Relaxed crystal structures

BaSrNi2O6 (P-6m2), relaxed in r2SCAN+U+rVV10:
{"group": "P-6m2", "cell": {"a": 5.496, "c": 4.738}, "sites": [["Ba", "1a", 0, 0, 0], ["Sr", "1d", "1/3", "2/3", 0.5], ["Ni", "2i", "2/3", "1/3", 0.2498], ["O", "3j", 0.5152, 0.4848, 0], ["O", "3k", 0.8173, 0.1827, 0.5]]}

BaNiO2 (Cmcm), relaxed in r2SCAN+U+rVV10:
{"group": "Cmcm", "cell": {"a": 5.693, "b": 9.203, "c": 4.717}, "sites": [["Ba", "4c", 0, 0.3455, 0.25], ["Ni", "4a", 0, 0, 0], ["O", "8g", 0.2209, 0.0814, 0.25]]}

SrNiO2 (Cmcm), relaxed in r2SCAN+U+rVV10:
{"group": "Cmcm", "cell": {"a": 3.638, "b": 16.047, "c": 3.737}, "sites": [["Sr", "4c", 0, 0.3334, 0.25], ["Ni", "4c", 0, 0.0627, 0.25], ["O", "4c", 0, 0.179, 0.25], ["O", "4c", 0, 0.9469, 0.25]]}

BaNiO3 (P63/mmc), relaxed in r2SCAN+U+rVV10:
{"group": "P6_3/mmc", "cell": {"a": 5.617, "c": 4.758}, "sites": [["Ba", "2d", "1/3", "2/3", 0.75], ["Ni", "2a", 0, 0, 0], ["O", "6h", 0.1478, 0.2956, 0.25]]}

Ba3NiO4 (Immm), relaxed in r2SCAN+U+rVV10:
{"group": "Immm", "cell": {"a": 6.084, "b": 12.005, "c": 3.793}, "sites": [["Ni", "2a", 0, 0, 0], ["Ba", "2d", 0.5, 0, 0.5], ["Ba", "4h", 0, 0.2127, 0.5], ["O", "8n", 0.2253, 0.1125, 0]]}

BaSr2NiO4 (Immm), relaxed in r2SCAN+U+rVV10:
{"group": "Immm", "cell": {"a": 5.944, "b": 11.352, "c": 3.69}, "sites": [["Ni", "2a", 0, 0, 0], ["Ba", "2d", 0.5, 0, 0.5], ["Sr", "4h", 0, 0.213, 0.5], ["O", "8n", 0.2257, 0.1207, 0]]}

Sr3NiO4 (Immm), relaxed in r2SCAN+U+rVV10:
{"group": "Immm", "cell": {"a": 5.818, "b": 11.43, "c": 3.542}, "sites": [["Ni", "2a", 0, 0, 0], ["Sr", "2d", 0.5, 0, 0.5], ["Sr", "4h", 0, 0.2127, 0.5], ["O", "8n", 0.2344, 0.1173, 0]]}

BaNi(O2)2 (Immm), relaxed in r2SCAN+U+rVV10:
{"group": "Immm", "cell": {"a": 6.332, "b": 6.934, "c": 4.353}, "sites": [["Ni", "2a", 0, 0, 0], ["Ba", "2d", 0.5, 0, 0.5], ["O", "8n", 0.2642, 0.106, 0]]}

SrNiO3 (P63/mmc), relaxed in r2SCAN+U+rVV10:
{"group": "P6_3/mmc", "cell": {"a": 5.35, "c": 4.715}, "sites": [["Sr", "2d", "1/3", "2/3", 0.75], ["Ni", "2a", 0, 0, 0], ["O", "6h", 0.155, 0.31, 0.25]]}
